Relaxed structures from a DFT study of the bcc W(110) / 7 atomic planes of bcc Mo(110) / bcc W(110) junction

They can include metastable forms and reference structures, such as a clean host or a free molecule. Learned potentials proposed many of the starting structures, and made any amorphous part.

The stack (Mo28W40), relaxed in r2SCAN under constraints:
68
Lattice="5.4783 0 0 -1.8261 5.165 0 0 0 49" pbc="T T F"
W 0.913 1.291 6.5
W 3.652 1.291 6.5
W 0 3.874 6.5
W 2.739 3.874 6.5
W 0 0 8.744
W 2.739 0 8.744
W -0.913 2.583 8.744
W 1.826 2.583 8.744
W 0.913 1.291 10.992
W 3.652 1.291 10.992
W 0 3.874 10.992
W 2.739 3.874 10.992
W 0 0 13.234
W 2.739 0 13.234
W -0.913 2.582 13.234
W 1.826 2.582 13.234
W 0.913 1.291 15.479
W 3.652 1.291 15.479
W 0 3.874 15.479
W 2.739 3.874 15.479
Mo 0 0 17.71
Mo 2.739 0 17.71
Mo -0.913 2.583 17.71
Mo 1.826 2.583 17.71
Mo 0.913 1.291 19.936
Mo 3.652 1.291 19.936
Mo 0 3.874 19.936
Mo 2.739 3.874 19.936
Mo 0 0 22.16
Mo 2.739 0 22.16
Mo -0.913 2.583 22.16
Mo 1.826 2.583 22.16
Mo 0.913 1.291 24.383
Mo 3.652 1.291 24.383
Mo 0 3.874 24.383
Mo 2.739 3.874 24.383
Mo 0 0 26.606
Mo 2.739 0 26.606
Mo -0.913 2.583 26.606
Mo 1.826 2.583 26.606
Mo 0.913 1.291 28.831
Mo 3.652 1.291 28.831
Mo 0 3.874 28.831
Mo 2.739 3.874 28.831
Mo 0 0 31.056
Mo 2.739 0 31.056
Mo -0.913 2.583 31.056
Mo 1.826 2.583 31.056
W 0.913 1.291 33.287
W 3.652 1.291 33.287
W 0 3.874 33.287
W 2.739 3.874 33.287
W 0 0 35.532
W 2.739 0 35.532
W -0.913 2.583 35.532
W 1.826 2.583 35.532
W 0.913 1.292 37.775
W 3.652 1.292 37.775
W 0 3.874 37.775
W 2.739 3.874 37.775
W 0 0 40.022
W 2.739 0 40.022
W -0.913 2.582 40.022
W 1.826 2.582 40.022
W 0.913 1.291 42.266
W 3.652 1.291 42.266
W 0 3.874 42.266
W 2.739 3.874 42.266

One of the parted halves (Mo28W20), relaxed in r2SCAN with the first 8 atoms held:
48
Lattice="5.4783 0 0 -1.8261 5.165 0 0 0 49" pbc="T T F"
W 0.913 1.291 6.5
W 3.652 1.291 6.5
W 0 3.874 6.5
W 2.739 3.874 6.5
W 0 0 8.744
W 2.739 0 8.744
W -0.913 2.583 8.744
W 1.826 2.583 8.744
W 0.914 1.293 10.992
W 3.653 1.293 10.992
W 0.001 3.875 10.992
W 2.74 3.875 10.992
W 0.002 0.003 13.234
W 2.741 0.003 13.234
W -0.911 2.586 13.234
W 1.828 2.586 13.234
W 0.916 1.296 15.481
W 3.655 1.296 15.481
W 0.003 3.878 15.481
W 2.742 3.878 15.481
Mo 0.004 0.006 17.714
Mo 2.743 0.006 17.714
Mo -0.909 2.589 17.714
Mo 1.83 2.589 17.714
Mo 0.918 1.299 19.94
Mo 3.658 1.299 19.94
Mo 0.006 3.881 19.94
Mo 2.745 3.881 19.94
Mo 0.007 0.009 22.165
Mo 2.745 0.009 22.165
Mo -0.907 2.592 22.165
Mo 1.833 2.592 22.165
Mo 0.92 1.301 24.386
Mo 3.659 1.301 24.386
Mo 0.007 3.884 24.386
Mo 2.746 3.884 24.386
Mo 0.008 0.011 26.61
Mo 2.747 0.011 26.61
Mo -0.905 2.593 26.61
Mo 1.834 2.594 26.61
Mo 0.921 1.303 28.846
Mo 3.661 1.303 28.846
Mo 0.008 3.885 28.846
Mo 2.748 3.885 28.846
Mo 0.008 0.012 30.959
Mo 2.748 0.011 30.959
Mo -0.904 2.594 30.959
Mo 1.835 2.594 30.959

One of the parted halves (W20), relaxed in r2SCAN with the first 8 atoms held:
20
Lattice="5.4783 0 0 -1.8261 5.165 0 0 0 49" pbc="T T F"
W 0 0 40.022
W 2.739 0 40.022
W -0.913 2.582 40.022
W 1.826 2.582 40.022
W 0.913 1.291 42.266
W 3.652 1.291 42.266
W 0 3.874 42.266
W 2.739 3.874 42.266
W 0.915 1.294 33.357
W 3.654 1.295 33.356
W 0.002 3.877 33.357
W 2.741 3.877 33.357
W 0.001 0.003 35.526
W 2.741 0.003 35.526
W -0.912 2.585 35.526
W 1.828 2.585 35.526
W 0.914 1.293 37.775
W 3.653 1.292 37.775
W 0.001 3.875 37.775
W 2.74 3.875 37.775
